Relaxed structures from a DFT study of P on Rh's site at the top of the slip by 1/6[11-2] on (111) in Rh (Fm-3m)

They can include metastable forms and reference structures, such as a clean host or a free molecule. Learned potentials proposed many of the starting structures, and made any amorphous part.

A guest at one site (PRh119), relaxed in r2SCAN with the slip held:
120
Lattice="8.0634 -4.6554 0 0 9.3109 0 -0.5913 1.2104 22.0072" pbc="T T T"
Rh 5.376 -1.553 1.068
Rh 1.346 0.777 1.067
Rh 4.032 0.776 1.071
Rh 6.717 0.776 1.069
Rh -0.002 3.105 1.071
Rh 2.689 3.104 1.069
Rh 5.377 3.105 1.071
Rh 1.344 5.431 1.067
Rh 4.031 5.431 1.068
Rh 6.72 5.43 1.068
Rh -0.001 7.759 1.066
Rh 2.689 7.758 1.072
Rh 4.032 -0.778 3.264
Rh 6.716 -0.776 3.269
Rh 0.002 1.552 3.258
Rh 2.69 1.553 3.269
Rh 5.375 1.554 3.269
Rh 1.343 3.88 3.264
Rh 4.034 3.879 3.269
Rh 6.721 3.88 3.272
Rh -0.002 6.208 3.264
Rh 2.687 6.205 3.268
Rh 5.376 6.205 3.264
Rh 1.344 8.535 3.258
Rh 6.723 -2.335 5.459
Rh 2.691 0 5.456
Rh 5.376 0.001 5.461
Rh 1.345 2.33 5.457
Rh 4.032 2.327 5.472
Rh 6.717 2.326 5.474
Rh 0 4.659 5.46
Rh 2.689 4.658 5.46
Rh 5.373 4.653 5.473
Rh 1.341 6.99 5.458
Rh 4.034 6.981 5.46
Rh -0.005 9.307 5.45
Rh 5.39 -1.559 7.643
Rh 1.344 0.778 7.625
Rh -0.007 3.111 7.64
Rh 1.346 5.446 7.641
Rh 2.691 7.751 7.64
Rh 4.01 0.779 7.688
Rh 6.716 0.78 7.668
Rh 2.678 3.084 7.686
Rh 5.38 3.106 7.674
Rh 4.034 5.424 7.666
Rh 6.732 5.429 7.667
Rh 0.005 7.77 7.667
Rh 4.052 -0.852 9.792
Rh 6.705 -0.793 9.84
Rh 0.107 1.579 9.85
P 2.708 1.557 9.8
Rh 1.287 3.938 9.787
Rh -0.014 6.227 9.845
Rh 2.667 6.204 9.839
Rh 5.384 6.185 9.843
Rh 5.297 1.535 9.87
Rh 3.978 3.82 9.869
Rh 6.728 3.884 9.856
Rh 1.419 8.614 9.851
Rh 3.429 0.46 11.974
Rh 2.114 2.737 11.962
Rh 4.783 -1.887 12.11
Rh 7.46 -1.89 12.121
Rh 0.725 0.419 12.135
Rh 6.141 0.428 12.122
Rh 4.806 2.775 12.15
Rh 7.469 2.767 12.128
Rh 0.758 5.086 12.108
Rh 3.441 5.106 12.12
Rh 6.129 5.086 12.127
Rh 2.092 7.405 12.122
Rh 7.473 -3.439 14.303
Rh 3.436 -1.111 14.282
Rh 6.125 -1.115 14.299
Rh 2.103 1.216 14.26
Rh 4.777 1.207 14.29
Rh 7.471 1.209 14.298
Rh 0.758 3.531 14.28
Rh 3.432 3.532 14.288
Rh 6.133 3.541 14.313
Rh 2.097 5.861 14.298
Rh 4.783 5.866 14.298
Rh 0.76 8.193 14.304
Rh 6.127 -2.667 16.49
Rh 2.098 -0.338 16.482
Rh 4.782 -0.341 16.482
Rh 7.477 -0.345 16.483
Rh 0.757 1.986 16.482
Rh 3.438 1.985 16.476
Rh 6.126 1.985 16.489
Rh 2.096 4.311 16.483
Rh 4.782 4.315 16.489
Rh 7.473 4.315 16.491
Rh 0.753 6.639 16.489
Rh 3.439 6.647 16.483
Rh 4.783 -1.892 18.684
Rh 7.474 -1.895 18.682
Rh 0.754 0.435 18.685
Rh 3.442 0.435 18.681
Rh 6.131 0.431 18.681
Rh 2.098 2.762 18.68
Rh 4.782 2.762 18.682
Rh 7.469 2.761 18.682
Rh 0.753 5.09 18.684
Rh 3.44 5.093 18.681
Rh 6.126 5.089 18.683
Rh 2.096 7.42 18.683
Rh 7.472 -3.445 20.878
Rh 3.441 -1.117 20.88
Rh 6.13 -1.118 20.879
Rh 2.098 1.211 20.88
Rh 4.784 1.21 20.88
Rh 7.471 1.21 20.88
Rh 0.754 3.538 20.879
Rh 3.44 3.538 20.879
Rh 6.127 3.538 20.881
Rh 2.096 5.867 20.879
Rh 4.784 5.866 20.88
Rh 0.753 8.193 20.88

A guest at one site (PRh119), relaxed in r2SCAN with the slip held:
120
Lattice="8.0634 -4.6554 0 0 9.3109 0 -0.5913 1.2104 22.0072" pbc="T T T"
Rh 5.37 -1.549 1.074
Rh 1.343 0.776 1.064
Rh 4.032 0.778 1.061
Rh 6.72 0.776 1.065
Rh -0.002 3.104 1.061
Rh 2.689 3.104 1.06
Rh 5.383 3.107 1.075
Rh 1.344 5.427 1.074
Rh 4.032 5.431 1.064
Rh 6.719 5.432 1.06
Rh 0 7.757 1.06
Rh 2.687 7.756 1.061
Rh 4.031 -0.775 3.26
Rh 6.724 -0.776 3.261
Rh 2.685 1.55 3.254
Rh 5.372 1.548 3.26
Rh 0.001 1.551 3.255
Rh 1.345 3.88 3.258
Rh 4.027 3.878 3.26
Rh 6.721 3.88 3.259
Rh -0.001 6.211 3.26
Rh 2.69 6.211 3.261
Rh 5.378 6.205 3.26
Rh 1.344 8.537 3.255
Rh 1.342 2.313 5.449
Rh 4.031 2.326 5.449
Rh 6.721 -2.33 5.452
Rh 2.67 0.008 5.452
Rh 5.378 -0.003 5.459
Rh 6.715 2.328 5.456
Rh 0.006 4.659 5.457
Rh 2.688 4.658 5.459
Rh 5.374 4.651 5.455
Rh 1.343 6.985 5.453
Rh 4.037 6.987 5.458
Rh 0.012 9.317 5.46
Rh 5.372 -1.547 7.647
Rh 3.979 0.763 7.642
Rh 6.719 0.77 7.646
Rh 0 3.072 7.633
Rh 2.648 3.062 7.64
Rh 5.362 3.096 7.639
Rh 1.346 5.426 7.647
Rh 4.024 5.433 7.647
Rh 6.728 5.416 7.626
Rh -0.008 7.774 7.628
Rh 2.661 7.776 7.636
P 1.487 0.858 7.989
Rh 4.034 -0.789 9.837
Rh 6.709 -0.779 9.826
Rh 0.004 1.533 9.802
Rh 5.38 1.556 9.827
Rh 1.333 3.888 9.836
Rh 4.038 3.881 9.827
Rh 6.71 3.875 9.819
Rh 0.003 6.201 9.825
Rh 2.68 6.201 9.828
Rh 5.372 6.213 9.824
Rh 1.328 8.545 9.804
Rh 2.725 1.574 9.877
Rh 4.785 -1.894 12.114
Rh 7.475 -1.889 12.112
Rh 0.755 0.438 12.106
Rh 3.44 0.427 12.128
Rh 6.127 0.437 12.108
Rh 2.091 2.765 12.129
Rh 4.778 2.76 12.116
Rh 7.473 2.764 12.101
Rh 0.751 5.091 12.115
Rh 3.441 5.087 12.108
Rh 6.13 5.09 12.101
Rh 2.104 7.415 12.113
Rh 7.472 -3.446 14.291
Rh 3.441 -1.121 14.305
Rh 6.13 -1.118 14.291
Rh 2.095 1.209 14.299
Rh 4.785 1.21 14.297
Rh 7.471 1.212 14.294
Rh 0.75 3.54 14.304
Rh 3.441 3.539 14.297
Rh 6.13 3.539 14.294
Rh 2.097 5.869 14.292
Rh 4.786 5.863 14.293
Rh 0.751 8.193 14.289
Rh 6.128 -2.67 16.485
Rh 2.097 -0.342 16.487
Rh 4.786 -0.342 16.487
Rh 7.471 -0.34 16.487
Rh 0.752 1.985 16.489
Rh 3.441 1.987 16.486
Rh 6.129 1.987 16.487
Rh 2.096 4.316 16.485
Rh 4.785 4.314 16.488
Rh 7.471 4.314 16.485
Rh 0.752 6.643 16.487
Rh 3.44 6.64 16.488
Rh 4.785 -1.893 18.683
Rh 7.472 -1.893 18.681
Rh 0.752 0.435 18.68
Rh 3.44 0.434 18.683
Rh 6.128 0.435 18.684
Rh 2.096 2.762 18.681
Rh 4.784 2.762 18.683
Rh 7.473 2.762 18.684
Rh 0.753 5.091 18.683
Rh 3.441 5.09 18.684
Rh 6.128 5.09 18.682
Rh 2.097 7.417 18.684
Rh 7.473 -3.445 20.877
Rh 3.441 -1.117 20.878
Rh 6.127 -1.116 20.879
Rh 2.095 1.211 20.877
Rh 4.784 1.21 20.878
Rh 7.473 1.211 20.879
Rh 0.753 3.538 20.876
Rh 3.442 3.538 20.878
Rh 6.127 3.538 20.878
Rh 2.096 5.866 20.877
Rh 4.785 5.865 20.878
Rh 0.753 8.192 20.878

A guest at one site (PRh119), relaxed in r2SCAN with the slip held:
120
Lattice="8.0634 -4.6554 0 0 9.3109 0 -0.5913 1.2104 22.0072" pbc="T T T"
Rh 5.378 -1.556 1.068
Rh 1.344 0.778 1.063
Rh 4.029 0.777 1.069
Rh 6.724 0.775 1.068
Rh 0.001 3.102 1.063
Rh 2.686 3.102 1.065
Rh 5.374 3.1 1.069
Rh 1.344 5.431 1.067
Rh 4.028 5.431 1.069
Rh 6.72 5.431 1.065
Rh -0.002 7.764 1.068
Rh 2.69 7.764 1.067
Rh 4.034 -0.776 3.266
Rh 6.72 -0.774 3.257
Rh 5.377 1.545 3.265
Rh 0.013 1.56 3.263
Rh 2.674 1.563 3.273
Rh 1.346 3.867 3.27
Rh 4.031 3.878 3.26
Rh 6.715 3.88 3.266
Rh 0.002 6.21 3.265
Rh 2.684 6.21 3.264
Rh 5.374 6.202 3.265
Rh 1.346 8.533 3.257
Rh 4.024 2.337 5.45
Rh 0.03 4.64 5.447
Rh 2.688 4.648 5.446
Rh 6.759 -2.319 5.451
Rh 2.687 0.04 5.451
Rh 5.381 -0.004 5.455
Rh 6.723 2.329 5.457
Rh 5.384 4.661 5.457
Rh 1.344 6.993 5.455
Rh 4.034 6.987 5.456
Rh 0.024 9.343 5.452
P 1.238 2.243 5.618
Rh 5.374 -1.547 7.645
Rh 1.346 0.782 7.646
Rh 4.041 0.777 7.645
Rh 6.718 0.772 7.644
Rh 0.01 3.101 7.64
Rh 2.669 3.094 7.606
Rh 5.376 3.108 7.643
Rh 1.348 5.439 7.643
Rh 4.035 5.429 7.643
Rh 0.003 7.756 7.647
Rh 2.685 7.759 7.646
Rh 6.711 5.428 7.651
Rh 4.027 -0.775 9.827
Rh 6.721 -0.771 9.844
Rh -0.003 1.551 9.84
Rh 2.689 1.555 9.827
Rh 5.376 1.556 9.829
Rh 1.346 3.878 9.826
Rh 4.025 3.877 9.831
Rh 6.721 3.88 9.829
Rh -0.003 6.203 9.828
Rh 2.692 6.205 9.829
Rh 5.376 6.208 9.829
Rh 1.349 8.531 9.848
Rh 4.786 -1.893 12.109
Rh 7.473 -1.892 12.116
Rh 0.755 0.434 12.117
Rh 3.441 0.435 12.111
Rh 6.126 0.432 12.109
Rh 2.095 2.762 12.106
Rh 4.785 2.764 12.112
Rh 7.472 2.763 12.11
Rh 0.755 5.09 12.111
Rh 3.441 5.089 12.112
Rh 6.128 5.091 12.11
Rh 2.093 7.417 12.111
Rh 7.47 -3.446 14.297
Rh 3.44 -1.118 14.293
Rh 6.127 -1.117 14.296
Rh 2.098 1.211 14.296
Rh 4.785 1.211 14.294
Rh 7.472 1.209 14.292
Rh 0.754 3.538 14.296
Rh 3.441 3.538 14.294
Rh 6.128 3.539 14.295
Rh 2.097 5.865 14.293
Rh 4.785 5.866 14.296
Rh 0.752 8.194 14.298
Rh 6.128 -2.669 16.489
Rh 2.097 -0.341 16.489
Rh 4.785 -0.341 16.488
Rh 7.473 -0.341 16.486
Rh 0.753 1.986 16.486
Rh 3.44 1.987 16.489
Rh 6.128 1.986 16.487
Rh 2.096 4.313 16.487
Rh 4.784 4.314 16.488
Rh 7.472 4.313 16.49
Rh 0.753 6.642 16.488
Rh 3.44 6.642 16.488
Rh 4.785 -1.894 18.684
Rh 7.472 -1.893 18.683
Rh 0.753 0.433 18.685
Rh 3.441 0.435 18.685
Rh 6.126 0.436 18.685
Rh 2.096 2.763 18.683
Rh 4.785 2.761 18.684
Rh 7.473 2.763 18.685
Rh 0.753 5.09 18.684
Rh 3.442 5.091 18.686
Rh 6.127 5.09 18.684
Rh 2.096 7.418 18.684
Rh 7.472 -3.446 20.875
Rh 3.44 -1.118 20.88
Rh 6.128 -1.116 20.876
Rh 2.097 1.21 20.876
Rh 4.78 1.213 20.888
Rh 7.472 1.21 20.876
Rh 0.753 3.539 20.88
Rh 3.441 3.54 20.877
Rh 6.128 3.538 20.88
Rh 2.098 5.866 20.876
Rh 4.788 5.868 20.887
Rh 0.752 8.188 20.888

A guest at one site (PRh119), relaxed in r2SCAN with the slip held:
120
Lattice="8.0634 -4.6554 0 0 9.3109 0 -0.5913 1.2104 22.0072" pbc="T T T"
Rh 5.379 -1.549 1.072
Rh 1.355 0.779 1.092
Rh 4.02 0.778 1.086
Rh 6.72 0.772 1.072
Rh -0.009 3.105 1.069
Rh 2.687 3.101 1.069
Rh 5.386 3.106 1.069
Rh 1.347 5.434 1.069
Rh 4.028 5.433 1.069
Rh 6.719 5.428 1.071
Rh -0.003 7.762 1.071
Rh 2.687 7.751 1.073
P 2.709 1.643 3.066
Rh 4.012 -0.763 3.273
Rh 6.719 -0.776 3.264
Rh 0.024 1.543 3.269
Rh 5.344 1.543 3.271
Rh 1.355 3.839 3.268
Rh 4.017 3.842 3.269
Rh 6.717 3.877 3.263
Rh -0.001 6.204 3.263
Rh 2.688 6.196 3.264
Rh 5.376 6.205 3.263
Rh 1.357 8.546 3.272
Rh 6.72 -2.322 5.454
Rh 2.688 0.013 5.452
Rh 5.374 -0.001 5.462
Rh 1.359 2.318 5.454
Rh 4.017 2.317 5.457
Rh 6.72 2.333 5.454
Rh -0.004 4.656 5.453
Rh 2.687 4.656 5.463
Rh 5.379 4.656 5.454
Rh 1.348 6.982 5.455
Rh 4.029 6.98 5.456
Rh 0.001 9.311 5.46
Rh 5.371 -1.552 7.648
Rh 6.716 0.78 7.648
Rh 0 3.102 7.648
Rh 5.378 3.105 7.65
Rh 1.342 5.427 7.648
Rh 4.033 5.426 7.649
Rh 6.722 5.436 7.648
Rh 0.005 7.759 7.648
Rh 1.347 0.779 7.652
Rh 4.029 0.776 7.653
Rh 2.687 3.101 7.653
Rh 2.687 7.758 7.65
Rh 4.034 -0.776 9.837
Rh 6.725 -0.778 9.823
Rh 0 1.55 9.836
Rh 2.688 1.551 9.832
Rh 5.375 1.551 9.835
Rh 1.346 3.881 9.836
Rh 4.031 3.88 9.837
Rh 6.715 3.879 9.823
Rh 0 6.206 9.834
Rh 2.687 6.213 9.824
Rh 5.375 6.208 9.835
Rh 1.342 8.535 9.838
Rh 4.784 -1.893 12.115
Rh 7.471 -1.893 12.113
Rh 0.752 0.435 12.116
Rh 3.44 0.435 12.115
Rh 6.13 0.433 12.112
Rh 2.096 2.761 12.112
Rh 4.785 2.762 12.113
Rh 7.471 2.763 12.112
Rh 0.753 5.09 12.115
Rh 3.441 5.091 12.112
Rh 6.129 5.088 12.113
Rh 2.097 7.418 12.114
Rh 7.471 -3.445 14.298
Rh 3.44 -1.118 14.299
Rh 6.129 -1.117 14.298
Rh 2.096 1.211 14.298
Rh 4.784 1.21 14.298
Rh 7.471 1.211 14.298
Rh 0.753 3.538 14.297
Rh 3.44 3.538 14.297
Rh 6.129 3.538 14.298
Rh 2.097 5.866 14.296
Rh 4.786 5.866 14.299
Rh 0.753 8.193 14.299
Rh 6.129 -2.669 16.49
Rh 2.096 -0.344 16.493
Rh 4.785 -0.341 16.49
Rh 7.47 -0.34 16.492
Rh 0.754 1.986 16.49
Rh 3.439 1.987 16.489
Rh 6.128 1.986 16.489
Rh 2.097 4.314 16.49
Rh 4.786 4.314 16.493
Rh 7.471 4.314 16.489
Rh 0.753 6.641 16.489
Rh 3.44 6.642 16.488
Rh 4.784 -1.893 18.686
Rh 7.472 -1.893 18.685
Rh 0.752 0.433 18.685
Rh 3.439 0.434 18.685
Rh 6.128 0.435 18.689
Rh 2.096 2.762 18.688
Rh 4.784 2.762 18.685
Rh 7.472 2.762 18.686
Rh 0.752 5.09 18.684
Rh 3.441 5.09 18.684
Rh 6.13 5.091 18.688
Rh 2.097 7.419 18.685
Rh 7.468 -3.447 20.874
Rh 3.442 -1.114 20.884
Rh 6.13 -1.122 20.884
Rh 2.097 1.213 20.883
Rh 4.789 1.209 20.873
Rh 7.477 1.208 20.884
Rh 0.754 3.537 20.88
Rh 3.439 3.537 20.879
Rh 6.126 3.534 20.883
Rh 2.097 5.875 20.865
Rh 4.78 5.863 20.883
Rh 0.751 8.197 20.884

A guest at one site (PRh119), relaxed in r2SCAN with the slip held:
120
Lattice="8.0634 -4.6554 0 0 9.3109 0 -0.5913 1.2104 22.0072" pbc="T T T"
P 1.309 0.687 0.881
Rh 5.372 -1.55 1.069
Rh 4.008 0.789 1.077
Rh 6.722 0.778 1.067
Rh 0.015 3.09 1.074
Rh 2.681 3.088 1.076
Rh 5.385 3.108 1.069
Rh 1.344 5.438 1.067
Rh 4.032 5.434 1.067
Rh 6.755 5.444 1.074
Rh 0.02 7.795 1.075
Rh 2.676 7.796 1.077
Rh 4.032 -0.775 3.266
Rh 6.713 -0.778 3.258
Rh 0.017 1.545 3.254
Rh 2.675 1.546 3.255
Rh 5.377 1.556 3.26
Rh 1.343 3.878 3.264
Rh 4.036 3.877 3.259
Rh 6.718 3.881 3.268
Rh 0.002 6.205 3.258
Rh 2.684 6.203 3.258
Rh 5.373 6.211 3.257
Rh 1.345 8.551 3.262
Rh 6.721 -2.329 5.456
Rh 2.686 0.001 5.461
Rh 5.373 0.004 5.457
Rh 1.344 2.326 5.461
Rh 4.03 2.327 5.457
Rh 6.725 2.329 5.457
Rh -0.002 4.652 5.455
Rh 2.69 4.652 5.456
Rh 5.379 4.659 5.456
Rh 1.343 6.982 5.46
Rh 4.027 6.984 5.456
Rh 0.002 9.313 5.462
Rh 5.38 -1.554 7.64
Rh 1.344 0.776 7.648
Rh 6.72 0.776 7.65
Rh 5.369 3.1 7.64
Rh 1.344 5.435 7.642
Rh 4.031 5.432 7.649
Rh 4.033 0.775 7.653
Rh 0.001 3.106 7.651
Rh 2.689 3.106 7.654
Rh 6.719 5.43 7.652
Rh -0.002 7.758 7.653
Rh 2.689 7.759 7.652
Rh 4.033 -0.778 9.832
Rh 6.719 -0.776 9.833
Rh 0.002 1.551 9.832
Rh 2.687 1.552 9.833
Rh 5.375 1.553 9.834
Rh 1.342 3.88 9.832
Rh 4.033 3.879 9.833
Rh 6.719 3.88 9.832
Rh 0.001 6.206 9.834
Rh 2.688 6.208 9.834
Rh 5.376 6.208 9.833
Rh 1.343 8.536 9.833
Rh 4.785 -1.892 12.113
Rh 7.472 -1.893 12.114
Rh 0.751 0.435 12.114
Rh 3.44 0.435 12.117
Rh 6.129 0.434 12.113
Rh 2.097 2.761 12.116
Rh 4.783 2.762 12.114
Rh 7.473 2.762 12.114
Rh 0.752 5.09 12.114
Rh 3.44 5.089 12.113
Rh 6.129 5.09 12.114
Rh 2.097 7.418 12.114
Rh 7.473 -3.445 14.298
Rh 3.44 -1.118 14.298
Rh 6.125 -1.116 14.301
Rh 2.096 1.211 14.299
Rh 4.785 1.21 14.298
Rh 7.473 1.21 14.298
Rh 0.753 3.538 14.298
Rh 3.444 3.54 14.302
Rh 6.128 3.538 14.296
Rh 2.096 5.866 14.297
Rh 4.784 5.866 14.297
Rh 0.752 8.191 14.301
Rh 6.129 -2.668 16.488
Rh 2.096 -0.342 16.489
Rh 4.784 -0.341 16.492
Rh 7.473 -0.341 16.489
Rh 0.752 1.987 16.493
Rh 3.44 1.987 16.489
Rh 6.128 1.986 16.49
Rh 2.096 4.315 16.49
Rh 4.784 4.314 16.491
Rh 7.473 4.313 16.487
Rh 0.753 6.639 16.493
Rh 3.44 6.642 16.49
Rh 4.788 -1.896 18.688
Rh 7.473 -1.894 18.686
Rh 0.752 0.437 18.683
Rh 3.446 0.432 18.677
Rh 6.133 0.434 18.689
Rh 2.095 2.761 18.688
Rh 4.782 2.759 18.689
Rh 7.471 2.767 18.688
Rh 0.752 5.095 18.681
Rh 3.436 5.089 18.689
Rh 6.121 5.086 18.672
Rh 2.098 7.422 18.689
Rh 7.477 -3.441 20.885
Rh 3.444 -1.117 20.884
Rh 6.122 -1.11 20.883
Rh 2.09 1.219 20.894
Rh 4.784 1.206 20.885
Rh 7.475 1.213 20.883
Rh 0.754 3.526 20.908
Rh 3.446 3.544 20.886
Rh 6.125 3.54 20.882
Rh 2.093 5.866 20.884
Rh 4.784 5.862 20.883
Rh 0.754 8.184 20.88
